Relaxed point defects in Zr3TiC4 (R-3m)

Each is one defect in a periodic cell, named by the atoms that it adds and removes. Nearby atoms may have rearranged, and its site needn't be the most stable one. Unless it was free, the lattice is the bulk crystal's, which may come from another functional.

One C vacancy (C35Ti9Zr27), relaxed in r2SCAN:
71
Lattice="9.8219 0 0 -4.911 -8.506 0 13.0959 7.5609 -10.6485" pbc="T T T"
Zr 18.011 4.728 -10.642
Zr 13.094 7.56 -10.646
C 6.558 -1.885 -9.264
C 9.812 -1.885 -9.263
C 13.094 -1.89 -9.284
C 8.185 0.934 -9.263
C 11.435 0.931 -9.258
C 14.758 0.932 -9.254
C 9.821 3.779 -9.284
C 13.097 3.809 -9.254
C 16.368 3.78 -9.283
Zr 9.875 0.031 -7.958
Zr 16.314 0.03 -7.961
Zr 13.094 5.607 -7.961
Zr 4.913 -2.834 -7.906
Zr 11.457 -2.834 -7.907
Zr 13.097 -0.001 -7.899
Zr 8.185 2.833 -7.907
Zr 11.458 2.837 -7.899
Zr 14.732 2.835 -7.901
C 3.274 -3.78 -6.537
C 6.545 -3.774 -6.54
C 9.825 -3.774 -6.539
C 4.915 -0.951 -6.54
C 11.456 -0.952 -6.537
C 6.555 1.889 -6.539
C 9.814 1.891 -6.537
C 13.096 1.89 -6.544
Ti 1.638 -4.725 -5.324
Ti 8.185 -4.711 -5.326
Ti 6.422 -1.963 -5.267
Ti 9.951 -1.963 -5.267
Ti 3.273 -1.893 -5.324
Ti 4.924 0.938 -5.326
Ti 11.446 0.937 -5.325
Ti 8.187 1.093 -5.267
Ti 9.819 3.781 -5.324
C 9.811 -0.006 -4.15
C 4.924 -2.828 -4.118
C 8.184 -2.824 -4.148
C 11.445 -2.828 -4.122
C 6.558 -0.006 -4.148
C 13.097 0.001 -4.105
C 8.184 2.819 -4.122
C 11.46 2.836 -4.105
C 14.734 2.836 -4.108
Zr 8.185 -0.945 -2.787
Zr 13.094 1.889 -2.756
Zr 3.277 -3.779 -2.721
Zr 6.548 -3.793 -2.732
Zr 9.82 -3.792 -2.728
Zr 4.9 -0.939 -2.732
Zr 11.469 -0.937 -2.722
Zr 6.538 1.894 -2.728
Zr 9.834 1.895 -2.722
C 1.634 -4.728 -1.371
C 4.909 -4.729 -1.377
C 8.189 -4.724 -1.365
C 3.27 -1.89 -1.377
C 6.552 -1.888 -1.369
C 9.823 -1.892 -1.376
C 4.915 0.948 -1.365
C 8.184 0.947 -1.376
C 11.455 0.943 -1.378
Zr -0.004 -5.673 -0.008
Zr 3.274 -5.666 -0.009
Zr 6.551 -5.663 -0.003
Zr 1.641 -2.838 -0.009
Zr 8.177 -2.837 -0.02
Zr 3.282 -0.001 -0.003
Zr 6.542 -0.006 -0.02
